Relaxed structures from a DFT study of atomic Ru adsorbed on Al-terminated RuAl(100) precovered with 9.3 Al per nm²

They can include metastable forms and reference structures, such as a clean host or a free molecule. Learned potentials proposed many of the starting structures, and made any amorphous part.

A slab (Al58Ru37), relaxed in rev-vdW-DF2 with the first 48 atoms held:
95
Lattice="10.7907 0 0 -4.1503 9.9606 0 0 0 25" pbc="T T F"
Al 0 0 6
Al 4.15 0.83 6
Al 8.3 1.66 6
Al 1.66 2.49 6
Al 5.81 3.32 6
Al -0.83 4.15 6
Al 3.32 4.98 6
Al 7.471 5.81 6
Al 0.83 6.64 6
Al 4.98 7.471 6
Al -1.66 8.3 6
Al 2.49 9.131 6
Ru 2.075 0.415 7.496
Ru 6.225 1.245 7.496
Ru -0.415 2.075 7.496
Ru 3.735 2.905 7.496
Ru 7.886 3.735 7.496
Ru 1.245 4.565 7.496
Ru 5.395 5.395 7.496
Ru -1.245 6.225 7.496
Ru 2.905 7.056 7.496
Ru 7.055 7.886 7.496
Ru 0.415 8.716 7.496
Ru 4.565 9.546 7.496
Al 0 0 8.993
Al 4.15 0.83 8.993
Al 8.3 1.66 8.993
Al 1.66 2.49 8.993
Al 5.81 3.32 8.993
Al -0.83 4.15 8.993
Al 3.32 4.98 8.993
Al 7.471 5.81 8.993
Al 0.83 6.64 8.993
Al 4.98 7.471 8.993
Al -1.66 8.3 8.993
Al 2.49 9.131 8.993
Ru 2.075 0.415 10.489
Ru 6.225 1.245 10.489
Ru -0.415 2.075 10.489
Ru 3.735 2.905 10.489
Ru 7.886 3.735 10.489
Ru 1.245 4.565 10.489
Ru 5.395 5.395 10.489
Ru -1.245 6.225 10.489
Ru 2.905 7.056 10.489
Ru 7.055 7.886 10.489
Ru 0.415 8.716 10.489
Ru 4.565 9.546 10.489
Al 0.025 0.002 11.973
Al 4.15 0.83 12.028
Al 8.275 1.658 11.973
Al 1.674 2.467 11.984
Al 5.796 3.303 11.988
Al -0.828 4.137 11.955
Al 3.322 4.964 11.966
Al 7.471 5.81 11.955
Al 0.828 6.657 11.966
Al 4.978 7.483 11.955
Al -1.646 8.317 11.988
Al 2.476 9.153 11.984
Ru -0.421 2.057 13.478
Ru 7.897 3.721 13.496
Ru 1.242 4.559 13.481
Ru 5.387 5.434 13.484
Ru -1.237 6.187 13.484
Ru 2.909 7.062 13.481
Ru 7.043 7.9 13.496
Ru 4.571 9.564 13.478
Ru 2.067 0.409 13.629
Ru 6.233 1.251 13.63
Ru 3.712 2.888 13.576
Ru 0.438 8.733 13.576
Al 5.797 3.398 14.782
Al -0.815 4.095 14.832
Al 3.319 4.997 14.784
Al 7.47 5.81 14.752
Al 0.831 6.624 14.784
Al 4.965 7.526 14.832
Al -1.646 8.223 14.782
Al 10.728 0.007 14.885
Al 8.363 1.653 14.885
Al 1.583 2.508 14.872
Al 2.568 9.112 14.872
Al 4.15 0.83 15.05
Al 7.803 3.797 16.639
Al 5.399 5.471 16.639
Al -1.249 6.15 16.638
Al 7.138 7.824 16.639
Al 2.002 0.218 16.707
Al 6.299 1.442 16.707
Al 1.27 4.635 16.682
Al 2.88 6.987 16.682
Al 3.655 3.041 16.757
Al 0.496 8.58 16.757
Ru 4.15 0.83 17.602

A slab (Al58Ru37), relaxed in rev-vdW-DF2 with the first 48 atoms held:
95
Lattice="10.7907 0 0 -4.1503 9.9606 0 0 0 25" pbc="T T F"
Al 0 0 6
Al 4.15 0.83 6
Al 8.3 1.66 6
Al 1.66 2.49 6
Al 5.81 3.32 6
Al -0.83 4.15 6
Al 3.32 4.98 6
Al 7.471 5.81 6
Al 0.83 6.64 6
Al 4.98 7.471 6
Al -1.66 8.3 6
Al 2.49 9.131 6
Ru 2.075 0.415 7.496
Ru 6.225 1.245 7.496
Ru -0.415 2.075 7.496
Ru 3.735 2.905 7.496
Ru 7.886 3.735 7.496
Ru 1.245 4.565 7.496
Ru 5.395 5.395 7.496
Ru -1.245 6.225 7.496
Ru 2.905 7.056 7.496
Ru 7.055 7.886 7.496
Ru 0.415 8.716 7.496
Ru 4.565 9.546 7.496
Al 0 0 8.993
Al 4.15 0.83 8.993
Al 8.3 1.66 8.993
Al 1.66 2.49 8.993
Al 5.81 3.32 8.993
Al -0.83 4.15 8.993
Al 3.32 4.98 8.993
Al 7.471 5.81 8.993
Al 0.83 6.64 8.993
Al 4.98 7.471 8.993
Al -1.66 8.3 8.993
Al 2.49 9.131 8.993
Ru 2.075 0.415 10.489
Ru 6.225 1.245 10.489
Ru -0.415 2.075 10.489
Ru 3.735 2.905 10.489
Ru 7.886 3.735 10.489
Ru 1.245 4.565 10.489
Ru 5.395 5.395 10.489
Ru -1.245 6.225 10.489
Ru 2.905 7.056 10.489
Ru 7.055 7.886 10.489
Ru 0.415 8.716 10.489
Ru 4.565 9.546 10.489
Al 1.696 2.487 11.946
Al -0.847 4.182 11.946
Al 4.168 0.829 12.005
Al 8.261 1.649 11.961
Al 5.797 3.318 11.999
Al 3.351 4.977 11.971
Al 7.462 5.826 12.005
Al 0.815 6.668 11.971
Al 4.998 7.458 11.983
Al -1.657 8.287 11.999
Al 2.472 9.142 11.983
Al 6.646 9.92 11.961
Ru -0.417 2.072 13.351
Ru 1.247 4.568 13.412
Ru 4.564 9.543 13.444
Ru 2.044 0.414 13.48
Ru 7.897 3.706 13.48
Ru 2.901 7.049 13.505
Ru 6.236 1.248 13.625
Ru 3.736 2.902 13.575
Ru 5.388 5.424 13.583
Ru -1.248 6.225 13.575
Ru 7.054 7.896 13.625
Ru 0.444 8.72 13.583
Al 1.575 2.5 14.775
Al -0.788 4.075 14.775
Al 3.256 4.971 14.827
Al 0.846 6.577 14.827
Al 10.69 0.099 14.88
Al 4.056 0.816 14.875
Al 8.431 1.606 14.88
Al 5.869 3.369 14.861
Al 7.494 5.718 14.875
Al 4.936 7.554 14.882
Al -1.638 8.374 14.861
Al 2.584 9.121 14.882
Ru -0.309 2.234 16.411
Al 1.781 0.571 16.741
Al 6.143 1.304 16.655
Al 3.788 2.951 16.7
Al 8.143 3.523 16.741
Al 1.13 4.393 16.726
Al 5.357 5.503 16.701
Al -1.222 6.292 16.7
Al 2.826 6.937 16.724
Al 7.141 7.832 16.655
Al 0.529 8.721 16.701
